Relaxed structures from a DFT study of an O vacancy near the interface of amorphous Al2O3 on amorphous InGaZn4O7

They can include metastable forms and reference structures, such as a clean host or a free molecule. Learned potentials proposed many of the starting structures, and made any amorphous part.

A periodic cell (Al52Ga11In11O154Zn44, charge +2), relaxed in HSE06:
272
Lattice="11 0 0 0 11 0 0 0 25.5228" pbc="T T T"
Al 3.622 1.35 0.011
Zn 3.553 4.376 0.053
Zn 0.562 1.353 0.189
O 5.511 3.899 0.187
O 8.566 7.776 0.17
Al 10.691 4.594 0.33
Zn 2.243 6.97 0.357
Zn 10.52 7.916 0.434
Zn 5.097 8.651 0.355
Ga 6.647 0.504 0.495
O 7 9.733 0.562
In 7.586 5.847 0.673
O 3.204 8.843 0.762
Zn 8.624 2.312 1.411
O 3 5.614 1.428
O 6.022 7.215 1.417
O 3.943 1.88 1.672
O 10.441 1.569 1.831
O 6.87 1.366 2.105
O 7.781 3.993 2.068
O 10.876 4.486 2.118
O 0.876 7.604 2.101
In 7.747 8.469 2.11
In 5.735 3.205 2.261
Zn 4.473 6.53 2.366
Zn 1.373 5.704 2.578
O 8.681 6.609 2.569
Zn 2.378 8.896 2.598
Zn 10.683 10.91 2.785
Ga 3.064 0.975 3.025
O 9.534 9.36 2.978
O 1.678 10.693 3.03
Zn 0.349 2.808 3.16
O 4.899 4.891 3.309
Zn 10.493 7.686 3.526
In 8.955 4.831 3.637
O 3.801 7.912 3.624
O 6.962 9.572 3.664
O 4.401 0.02 3.831
Zn 6.321 0.635 3.845
O 2.191 2.442 3.824
O 5.535 2.543 4.367
Zn 5.277 8.95 4.445
O 1.972 5.454 4.458
In 3.48 3.866 4.609
Ga 8.649 9.987 4.63
O 10.229 3.412 4.7
O 10.284 0.154 4.802
Zn 5.778 5.734 4.838
O 0.957 8.395 4.864
O 9.975 6.329 5.05
Zn 2.636 7.298 5.09
Zn 1.086 10.35 5.053
O 7.595 5.011 5.283
O 7.667 0.41 5.374
O 6.373 7.373 5.593
Zn 4.243 0.503 5.7
In 0.402 4.839 5.753
Zn 9.405 1.531 5.939
Ga 8.15 6.843 5.925
O 8.936 8.638 5.868
O 4.656 4.645 6.091
O 2.388 0.209 6.216
In 6.448 3.231 6.186
O 4.999 9.732 6.213
In 10.796 7.955 6.581
O 1.792 3.58 6.731
Zn 1.478 1.678 6.942
O 3.268 7.662 6.88
Zn 6.583 10.788 6.888
O 5.358 1.458 7.016
O 8.197 2.465 7.162
Zn 5.33 8.1 7.233
Zn 2.843 9.569 7.408
O 0.562 6.154 7.454
O 10.706 1.452 7.613
O 0.848 9.306 7.665
O 8.704 6.829 7.761
Zn 4.694 5.148 7.968
O 6.26 4.045 8.212
Zn 2.301 6.815 8.295
O 6.703 9.631 8.43
Zn 4.231 1.179 8.564
Zn 9.716 2.844 8.566
Ga 1.978 3.82 8.571
O 5.619 6.764 8.594
Zn 0.07 10.788 8.576
Zn 7.014 2.368 8.797
Zn 7.326 5.594 8.858
O 2.603 2.136 9.001
Zn 10.284 5.718 8.988
O 3.843 10.293 8.962
In 8.239 8.455 9.056
O 3.146 5.089 9.158
O 8.833 4.452 9.407
O 0.427 3.99 9.506
O 9.463 10.054 9.586
O 5.679 1.438 9.92
O 2.487 7.586 10.01
O 8.586 2.012 10.117
Zn 5.644 10.219 10.07
O 1.15 10.896 10.23
O 10.539 7.044 10.38
O 7.566 7.071 10.453
Zn 5.553 7.296 10.454
Ga 8.541 0.285 10.718
In 2.836 9.57 10.693
In 2.099 1.612 10.964
Ga 8.495 3.661 11.137
Zn 3.52 5.166 11.172
Ga 1.164 7.186 11.184
Zn 10.723 9.754 11.177
O 4.741 8.834 11.32
O 7.118 10.4 11.328
Ga 5.468 2.474 11.382
O 6.694 3.863 11.434
Zn 0.435 4.358 11.458
O 3.44 0.313 11.848
O 3.827 3.286 11.762
Zn 9.025 6.926 11.759
O 9.639 4.881 11.971
O 4.979 6.131 12.011
O 1.198 8.809 12.041
O 9.785 0.235 12.072
O 0.714 2.556 12.173
O 1.736 5.694 12.214
O 9.327 8.667 12.609
Zn 6.556 5.329 12.781
Ga 10.2 1.714 12.962
O 8.601 2.64 13.017
Zn 4.614 7.793 13.028
Zn 7.646 9.558 12.972
O 5.678 1.575 13.124
Al 4.109 0.544 13.429
Zn 10.949 8.853 13.627
O 8.05 6.194 13.715
Zn 4.416 3.26 13.776
Zn 9.759 5.246 13.902
O 2.869 7.447 13.975
Ga 7.154 2.35 14.117
Al 1.611 6.125 14.117
O 6.309 8.316 14.1
O 3.237 1.838 14.197
Zn 1.51 2.635 14.218
O 0.039 6.991 14.218
O 6.167 4.008 14.303
O 0.57 4.453 14.351
O 4.17 9.995 14.369
O 0.018 1.423 14.528
O 7.174 10.654 14.6
O 1.225 9.795 14.804
Al 7.537 7.322 15.004
Al 2.77 8.921 14.952
Al 5.77 9.733 15.251
Al 0.33 0.109 15.611
O 7.848 1.895 15.804
O 9.028 7.872 15.924
Al 8.081 0.178 15.984
Al 5.968 4.69 16.013
O 4.198 5.371 15.97
Al 10.817 7.001 15.993
O 9.683 10.476 15.952
O 1.995 3.254 16.148
O 1.489 6.032 16.079
Al 0.536 4.439 16.206
O 6.666 6.345 16.162
O 4.976 3.036 16.344
O 9.963 5.499 16.385
O 5.338 0.063 16.582
O 3.1 8.328 16.57
Al 3.502 3.9 16.674
O 6.429 8.847 16.674
O 7.471 4.124 16.95
Al 9.667 9.092 17.034
O 0.911 0.629 17.086
O 0.265 8.339 17.082
O 10.876 3.273 17.322
Al 4.942 1.584 17.362
Al 3.348 6.395 17.359
Al 7.811 2.484 17.538
Al 8.596 5.338 17.528
Al 1.441 2.177 17.566
O 7.704 0.019 17.731
Al 6.355 7.391 17.754
O 3.273 1.622 17.924
Al 1.882 8.644 17.856
Al 6.102 10.157 17.977
O 3.083 4.677 18.141
O 4.944 6.495 18.347
O 6.263 2.293 18.406
O 7.751 6.566 18.49
O 2.348 7.16 18.617
O 9.098 1.945 18.666
O 9.453 9.51 18.71
O 2.197 10.051 18.822
Al 10.415 3.216 19.073
O 9.201 4.59 19.054
O 5.904 8.771 19.053
O 5.061 0.187 19.235
Al 9.028 0.233 19.217
Al 3.248 0.407 19.226
O 1.318 2.823 19.231
Al 2.544 4.123 19.751
Al 5.791 3.137 19.857
Al 5.15 5.952 20.039
O 6.46 4.743 20.051
O 1.077 5.302 20.078
Al 8.183 5.641 20.122
O 0.703 8.434 20.133
Al 9.978 8.549 20.073
O 4.027 3.078 20.215
O 10.674 0.302 20.268
Al 1.97 6.957 20.334
O 9.271 7.047 20.422
Al 1.175 10.159 20.437
O 7.801 10.969 20.511
Al 5 8.643 20.576
O 3.561 5.561 20.662
O 2.463 0.392 20.804
Al 6.111 0.366 20.795
O 10.455 3.085 20.935
O 3.283 8.329 20.965
O 5.984 2.066 21.233
O 5.822 7.162 21.165
Al 0.503 4.406 21.45
O 9.481 9.221 21.629
O 5.316 10.018 21.603
Al 10.748 1.486 21.661
Al 4.346 2.598 21.935
O 2.146 3.819 21.998
O 8.395 5.551 21.989
O 1.818 6.647 22.136
Al 9.011 7.312 22.17
Al 8.418 10.544 22.217
O 0.932 10.086 22.361
O 9.246 1.171 22.533
Al 3.275 5.345 22.527
Al 2.346 0.319 22.588
Al 2.963 8.068 22.743
O 3.975 1.12 22.792
O 1.083 1.651 22.899
O 4.712 4.083 22.855
O 6.861 0.308 23.008
O 10.76 4.835 22.995
O 7.625 7.927 23.003
Al 5.969 7.217 23.078
O 4.206 6.831 23.156
O 10.429 7.511 23.238
O 7.542 3.398 23.413
Al 8.926 4.612 23.353
Al 10.61 9.322 23.379
Al 5.085 10.563 23.368
O 3.258 9.835 23.463
Al 7.896 1.677 23.555
Al 0.804 6.374 23.656
Al 1.642 3.283 23.755
O 8.968 9.96 23.881
Al 6.041 4.232 24.037
O 2.268 5.091 24.083
O 5.75 8.876 24.063
O 6.547 5.889 24.212
O 1.931 7.868 24.214
Al 7.704 8.9 24.536
O 3.023 2.739 24.725
Al 2.121 9.57 24.992
O 5.053 0.41 25.075
O 0.401 3.174 25.092
O 9.069 4.753 25.134
O 0.299 9.538 25.084
O 8.015 1.487 25.276
O 0.34 6.167 25.42
O 2.174 0.327 25.464

A periodic cell (Al52Ga11In11O154Zn44, charge +2), relaxed in HSE06:
272
Lattice="11 0 0 0 11 0 0 0 25.5228" pbc="T T T"
Al 3.622 1.353 0.002
Zn 3.55 4.378 0.056
Zn 0.559 1.356 0.189
O 5.508 3.904 0.191
O 8.566 7.778 0.168
Al 10.688 4.595 0.329
Zn 2.234 6.983 0.37
Zn 10.516 7.916 0.444
Zn 5.095 8.65 0.353
Ga 6.641 0.502 0.497
O 6.996 9.731 0.558
In 7.581 5.843 0.68
O 3.204 8.854 0.761
Zn 8.616 2.307 1.41
O 2.996 5.617 1.423
O 6.013 7.215 1.411
O 3.943 1.876 1.664
O 10.435 1.565 1.822
O 6.866 1.361 2.104
O 7.772 3.984 2.066
O 10.873 4.483 2.114
O 0.878 7.605 2.098
In 7.743 8.464 2.107
In 5.727 3.2 2.27
Zn 4.472 6.523 2.37
Zn 1.369 5.698 2.574
O 8.659 6.595 2.555
Zn 2.383 8.901 2.599
Zn 10.677 10.904 2.773
Ga 3.064 0.977 3.022
O 9.534 9.348 2.971
O 1.674 10.696 3.015
Zn 0.34 2.803 3.157
O 4.879 4.881 3.314
Zn 10.501 7.688 3.531
In 8.942 4.825 3.633
O 3.799 7.912 3.618
O 6.964 9.572 3.658
O 4.397 0.018 3.827
O 2.186 2.444 3.806
Zn 6.319 0.635 3.851
O 5.546 2.535 4.366
Zn 5.283 8.94 4.441
O 1.961 5.461 4.452
In 3.452 3.864 4.631
Ga 8.649 9.984 4.626
O 10.215 3.408 4.689
O 10.278 0.15 4.786
Zn 5.772 5.717 4.839
O 0.951 8.401 4.864
O 9.964 6.33 5.032
Zn 1.08 10.36 5.039
Zn 2.629 7.3 5.081
O 7.591 5.003 5.286
O 7.671 0.406 5.374
O 6.368 7.364 5.579
Zn 4.242 0.485 5.702
In 0.386 4.836 5.74
Zn 9.405 1.524 5.941
Ga 8.145 6.838 5.918
O 8.93 8.635 5.867
O 4.655 4.631 6.093
O 2.385 0.192 6.204
In 6.448 3.217 6.19
O 5.018 9.723 6.206
In 10.791 7.959 6.581
O 1.79 3.577 6.685
O 3.26 7.665 6.869
Zn 6.592 10.781 6.892
O 5.364 1.445 7.01
Zn 1.504 1.658 6.992
O 8.193 2.454 7.171
Zn 5.318 8.091 7.223
O 0.547 6.15 7.439
Zn 2.826 9.565 7.403
O 10.698 1.44 7.6
O 0.837 9.298 7.684
O 8.695 6.816 7.755
Zn 4.688 5.132 7.97
O 6.251 4.031 8.219
Zn 2.292 6.805 8.277
O 6.711 9.636 8.441
Ga 1.975 3.817 8.529
Zn 4.245 1.173 8.564
Zn 9.712 2.829 8.568
O 5.613 6.754 8.579
Zn 0.064 10.792 8.581
Zn 7.004 2.355 8.812
Zn 7.319 5.583 8.847
O 2.563 2.096 8.88
O 3.845 10.282 8.946
Zn 10.267 5.703 8.97
O 3.125 5.09 9.129
In 8.235 8.442 9.055
O 8.815 4.436 9.415
O 0.42 3.977 9.468
O 9.461 10.04 9.598
O 5.676 1.422 9.937
O 2.466 7.588 9.987
O 8.589 1.993 10.123
Zn 5.637 10.21 10.075
O 1.157 10.922 10.23
O 10.526 7.025 10.366
O 7.552 7.056 10.446
Zn 5.535 7.264 10.443
Ga 8.525 0.266 10.721
In 2.827 9.559 10.666
In 2.162 1.647 10.924
Ga 8.469 3.642 11.14
Zn 3.5 5.095 11.176
Ga 1.153 7.172 11.163
Zn 10.746 9.771 11.163
O 4.733 8.802 11.308
O 7.099 10.398 11.348
Ga 5.391 2.467 11.401
Zn 0.416 4.339 11.421
O 3.691 3.171 11.518
O 6.664 3.817 11.476
Zn 9.014 6.905 11.742
O 3.465 0.271 11.803
O 9.627 4.867 11.961
O 4.955 6.088 12
O 1.186 8.793 12.029
O 9.759 0.188 12.091
O 0.711 2.54 12.138
O 1.718 5.679 12.197
O 9.304 8.62 12.638
Zn 6.519 5.294 12.799
Ga 10.228 1.683 12.926
O 8.63 2.617 12.992
Zn 4.614 7.769 13.01
Zn 7.649 9.546 12.973
O 5.653 1.579 13.164
Al 4.095 0.485 13.387
Zn 10.941 8.833 13.614
O 8.034 6.156 13.722
Zn 9.764 5.242 13.882
O 2.877 7.42 13.974
O 3.178 1.757 14.142
Ga 7.211 2.33 14.095
Al 1.613 6.106 14.095
O 6.314 8.304 14.108
Zn 1.502 2.651 14.168
O 0.046 6.972 14.217
Zn 4.536 3.013 14.278
O 0.574 4.442 14.348
O 6.226 3.988 14.36
O 4.176 9.965 14.362
O 0.029 1.412 14.508
O 7.177 10.656 14.604
O 1.227 9.768 14.799
Al 2.773 8.894 14.947
Al 7.564 7.32 14.99
Al 5.778 9.721 15.252
Al 0.345 0.102 15.592
O 7.873 1.898 15.8
O 9.052 7.868 15.914
Al 8.095 0.178 15.981
Al 6.021 4.727 16.037
O 4.25 5.34 16.029
Al 10.838 6.992 15.992
O 9.695 10.476 15.955
O 2.023 3.254 16.146
O 1.51 6.018 16.073
Al 0.551 4.432 16.2
O 6.701 6.367 16.177
O 4.941 2.968 16.319
O 9.982 5.496 16.398
O 5.327 0.047 16.584
O 3.114 8.314 16.572
Al 3.506 3.893 16.742
O 6.459 8.858 16.684
O 7.479 4.126 16.976
Al 9.687 9.086 17.027
O 0.929 0.62 17.07
O 0.281 8.331 17.085
O 10.887 3.264 17.315
Al 4.94 1.539 17.414
Al 3.369 6.403 17.38
Al 7.815 2.47 17.539
Al 8.616 5.343 17.539
Al 1.439 2.171 17.561
O 7.701 0.056 17.73
Al 6.378 7.405 17.768
O 3.265 1.634 17.942
Al 1.894 8.647 17.858
Al 6.116 10.159 17.975
O 3.096 4.689 18.185
O 6.253 2.326 18.398
O 4.962 6.514 18.362
O 7.767 6.571 18.501
O 2.358 7.166 18.626
O 9.105 1.952 18.671
O 9.449 9.511 18.7
O 2.204 10.053 18.827
Al 10.425 3.219 19.073
O 9.217 4.594 19.062
O 5.913 8.788 19.062
O 5.066 0.22 19.214
Al 9.037 0.238 19.217
Al 3.24 0.414 19.241
O 1.319 2.824 19.23
Al 2.54 4.121 19.789
Al 5.794 3.149 19.865
O 6.465 4.752 20.057
O 1.073 5.31 20.081
Al 8.194 5.642 20.129
Al 5.154 5.958 20.051
O 0.702 8.439 20.131
Al 9.976 8.552 20.068
O 4.031 3.076 20.227
O 10.676 0.304 20.266
Al 1.967 6.962 20.34
O 9.286 7.045 20.427
Al 1.174 10.158 20.445
O 7.805 10.973 20.504
Al 4.998 8.646 20.579
O 3.566 5.564 20.674
O 2.46 0.393 20.813
Al 6.121 0.375 20.802
O 10.457 3.09 20.935
O 3.282 8.331 20.968
O 5.996 2.074 21.235
O 5.824 7.172 21.171
Al 0.49 4.42 21.453
O 9.477 9.224 21.622
O 5.304 10.033 21.589
Al 10.749 1.492 21.661
Al 4.359 2.598 21.945
O 2.139 3.828 21.985
O 8.393 5.557 21.991
O 1.816 6.653 22.139
Al 9.015 7.319 22.172
Al 8.421 10.547 22.214
O 0.926 10.093 22.367
O 9.246 1.175 22.53
Al 3.275 5.349 22.532
Al 2.344 0.322 22.599
Al 2.964 8.069 22.747
O 3.977 1.121 22.792
O 1.083 1.658 22.896
O 4.713 4.085 22.858
O 6.86 0.31 22.991
O 10.752 4.843 22.998
O 7.626 7.931 23.004
Al 5.971 7.22 23.082
O 4.207 6.832 23.16
O 10.431 7.519 23.24
O 7.538 3.4 23.412
Al 8.918 4.619 23.359
Al 10.611 9.325 23.389
Al 5.082 10.562 23.365
O 3.257 9.835 23.46
Al 7.894 1.678 23.552
Al 0.803 6.379 23.66
Al 1.641 3.288 23.752
O 8.968 9.965 23.878
Al 6.04 4.235 24.044
O 2.263 5.09 24.078
O 5.747 8.88 24.056
O 6.552 5.89 24.211
O 1.931 7.87 24.218
Al 7.707 8.902 24.537
O 3.027 2.744 24.716
Al 2.119 9.573 24.992
O 5.053 0.412 25.067
O 0.401 3.176 25.088
O 9.065 4.752 25.137
O 0.298 9.539 25.09
O 8.008 1.484 25.27
O 2.171 0.335 25.439
O 0.336 6.169 25.421

A periodic cell (Al52Ga11In11O154Zn44, charge +1, net moment 1 μB), relaxed in HSE06:
272
Lattice="11 0 0 0 11 0 0 0 25.5228" pbc="T T T"
Al 3.63 1.359 0.019
Zn 3.567 4.391 0.036
Zn 0.567 1.354 0.177
O 5.516 3.886 0.161
O 8.574 7.772 0.17
Al 10.704 4.592 0.324
Zn 2.248 6.988 0.366
Zn 10.529 7.914 0.419
Zn 5.102 8.648 0.366
Ga 6.652 0.508 0.496
O 7.015 9.74 0.565
In 7.589 5.838 0.665
O 3.213 8.856 0.769
Zn 8.622 2.314 1.401
O 3.002 5.617 1.417
O 6.02 7.212 1.416
O 3.955 1.878 1.677
O 10.436 1.568 1.812
O 6.872 1.371 2.1
O 7.773 3.993 2.052
O 10.879 4.483 2.107
O 0.878 7.609 2.089
In 7.749 8.46 2.106
In 5.725 3.206 2.254
Zn 4.469 6.531 2.368
Zn 1.37 5.705 2.565
O 8.668 6.596 2.551
Zn 2.375 8.907 2.602
Zn 10.685 10.908 2.768
Ga 3.055 0.976 3.026
O 9.534 9.357 2.953
O 1.67 10.696 3.026
Zn 0.332 2.804 3.151
O 4.877 4.883 3.298
Zn 10.493 7.692 3.523
In 8.935 4.83 3.634
O 3.793 7.915 3.617
O 6.956 9.583 3.635
O 4.389 0.023 3.831
Zn 6.302 0.646 3.845
O 2.176 2.45 3.793
O 5.535 2.547 4.352
O 1.955 5.466 4.443
Zn 5.286 8.941 4.433
In 3.444 3.866 4.611
Ga 8.636 10.002 4.6
O 10.204 3.409 4.681
O 10.264 0.163 4.773
Zn 5.755 5.723 4.829
O 0.93 8.398 4.857
O 9.958 6.324 5.023
Zn 2.611 7.312 5.077
Zn 1.047 10.354 5.075
O 7.576 5.016 5.275
O 7.657 0.417 5.356
O 6.345 7.373 5.557
Zn 4.223 0.472 5.714
In 0.38 4.84 5.734
O 8.915 8.637 5.814
Zn 9.391 1.533 5.932
Ga 8.121 6.857 5.901
O 4.629 4.645 6.074
O 2.367 0.207 6.205
In 6.425 3.223 6.177
O 5.04 9.737 6.189
In 10.756 7.954 6.576
O 1.773 3.583 6.688
O 3.228 7.705 6.862
Zn 6.592 10.806 6.892
O 5.336 1.457 7.012
Zn 1.483 1.662 7.015
O 8.156 2.447 7.149
Zn 5.294 8.121 7.217
O 0.536 6.161 7.426
Zn 2.755 9.58 7.439
O 10.669 1.459 7.598
O 0.763 9.369 7.615
O 8.69 6.866 7.729
Zn 4.657 5.129 7.958
O 6.225 4.044 8.19
Zn 2.286 6.803 8.263
O 6.709 9.657 8.436
Zn 9.666 2.846 8.545
Ga 1.945 3.829 8.536
O 5.581 6.761 8.538
Zn 4.204 1.182 8.568
Zn 0.021 10.815 8.617
Zn 6.952 2.365 8.799
Zn 7.288 5.616 8.819
O 2.522 2.107 8.892
O 3.798 10.299 8.94
Zn 10.231 5.713 8.953
O 3.101 5.106 9.124
In 8.252 8.485 9.07
O 8.77 4.454 9.352
O 0.385 4.009 9.457
O 9.446 10.089 9.634
O 5.64 1.419 9.935
O 2.406 7.646 9.946
O 8.53 2.029 10.09
Zn 5.636 10.236 10.072
O 10.461 7.074 10.31
O 1.126 10.938 10.252
O 7.519 7.087 10.408
Zn 5.506 7.281 10.398
Ga 8.496 0.322 10.744
In 2.807 9.592 10.699
In 2.108 1.665 10.954
Ga 8.393 3.674 11.1
Ga 1.083 7.223 11.104
Zn 3.481 5.1 11.193
O 4.728 8.841 11.248
Zn 10.71 9.862 11.28
Ga 5.361 2.463 11.409
O 6.586 3.863 11.402
Zn 0.356 4.363 11.413
O 7.097 10.404 11.356
O 3.654 3.175 11.507
Zn 8.96 6.951 11.726
O 3.423 0.307 11.845
O 9.557 4.918 11.862
O 4.925 6.143 11.955
O 1.156 8.801 12.036
O 9.715 0.309 12.113
O 0.659 2.588 12.146
O 1.688 5.716 12.158
O 9.338 8.657 12.626
Zn 6.431 5.282 12.8
Ga 10.133 1.812 13.01
O 8.492 2.665 12.966
Zn 4.718 7.859 12.974
Zn 7.692 9.607 13.004
O 5.58 1.645 13.164
Al 4.061 0.581 13.432
O 7.963 6.215 13.647
Zn 10.944 8.74 13.678
Zn 9.572 5.195 13.807
O 2.976 7.587 13.875
Al 1.851 6.233 13.952
Ga 7.089 2.397 14.136
Zn 4.214 3.343 14.087
O 6.313 8.364 14.097
O 3.103 1.753 14.249
Zn 1.439 2.669 14.151
O 0.163 6.87 14.212
O 6.155 4.049 14.37
O 10.835 3.976 14.424
O 4.193 10.053 14.382
O 0.029 1.309 14.474
O 7.202 10.677 14.611
O 1.234 9.729 14.82
Al 2.829 8.973 14.945
Al 7.524 7.333 14.976
Al 5.778 9.801 15.257
Al 0.323 0.046 15.584
O 1.727 5.761 15.734
O 7.81 1.896 15.795
O 8.976 7.834 15.875
Al 8.114 0.181 16.003
O 4.278 5.671 16.017
Al 0.175 6.744 15.992
O 9.699 10.409 15.966
Al 5.899 4.802 16.058
O 4.572 3.255 16.216
Al 10.915 3.919 16.154
O 6.696 6.427 16.208
O 1.607 3.223 16.271
Al 3.014 4.392 16.316
O 5.345 0.191 16.573
O 3.126 8.355 16.567
O 10.151 5.5 16.652
O 6.321 8.919 16.7
O 7.439 4.22 16.948
O 0.341 8.19 17.029
Al 9.716 8.952 16.975
O 0.888 0.562 17.079
Al 4.876 1.79 17.166
O 9.919 3 17.218
Al 8.021 2.602 17.491
Al 3.582 6.541 17.467
Al 1.646 1.984 17.571
Al 8.62 5.366 17.588
O 7.745 10.968 17.739
Al 6.446 7.472 17.788
Al 1.901 8.656 17.842
O 3.31 1.529 17.971
O 3.048 4.805 18.011
Al 6.092 10.247 17.989
O 6.22 2.386 18.207
O 5.064 6.558 18.457
O 7.81 6.61 18.548
O 2.428 7.212 18.629
O 9.517 9.431 18.67
O 2.235 10.044 18.826
O 1.127 2.966 18.933
O 8.857 1.893 18.999
Al 10.237 3.091 19.092
O 9.173 4.573 19.133
O 5.995 8.821 19.083
Al 8.963 0.139 19.22
O 5.123 0.154 19.329
Al 3.361 0.326 19.267
Al 2.53 4.209 19.573
Al 5.783 3.115 19.731
O 3.986 3.126 20.114
O 6.476 4.712 20.067
O 1.131 5.323 20.081
Al 5.209 5.938 20.109
O 0.746 8.425 20.129
Al 10.017 8.514 20.073
Al 8.186 5.642 20.17
O 10.693 0.263 20.259
Al 2.031 6.978 20.343
Al 1.191 10.158 20.424
O 9.338 7.01 20.471
O 3.58 5.587 20.643
Al 5.066 8.646 20.58
O 7.791 10.832 20.551
O 2.467 0.416 20.787
Al 6.142 0.354 20.878
O 10.541 3.037 20.93
O 3.334 8.338 20.973
O 5.95 2.082 21.148
O 5.877 7.164 21.201
Al 0.551 4.386 21.424
O 9.538 9.198 21.646
Al 10.762 1.44 21.662
O 5.319 9.994 21.655
Al 4.312 2.634 21.849
O 2.18 3.791 22.01
O 8.378 5.565 22.031
O 1.849 6.66 22.14
Al 9.039 7.309 22.198
Al 8.436 10.505 22.223
O 0.964 10.083 22.355
O 9.256 1.146 22.524
Al 3.29 5.345 22.512
Al 2.368 0.328 22.577
Al 2.996 8.076 22.748
O 3.986 1.151 22.754
O 4.727 4.091 22.815
O 1.091 1.631 22.912
O 6.857 0.335 22.972
O 10.781 4.832 22.961
O 7.647 7.944 23.015
Al 5.991 7.224 23.096
O 4.227 6.831 23.159
Al 8.955 4.601 23.349
O 10.452 7.506 23.271
O 7.563 3.392 23.401
Al 10.634 9.319 23.371
Al 5.084 10.569 23.38
Al 7.913 1.673 23.541
O 3.272 9.856 23.476
Al 1.657 3.275 23.748
Al 0.833 6.369 23.652
O 8.981 9.96 23.889
Al 6.05 4.226 24.009
O 2.283 5.093 24.073
O 5.765 8.877 24.083
O 6.551 5.885 24.22
O 1.956 7.878 24.217
Al 7.717 8.904 24.551
O 3.029 2.742 24.732
Al 2.133 9.582 24.996
O 5.06 0.422 25.069
O 0.406 3.174 25.077
O 9.086 4.75 25.127
O 0.313 9.546 25.078
O 8.021 1.481 25.263
O 0.359 6.162 25.415
O 2.185 0.333 25.484
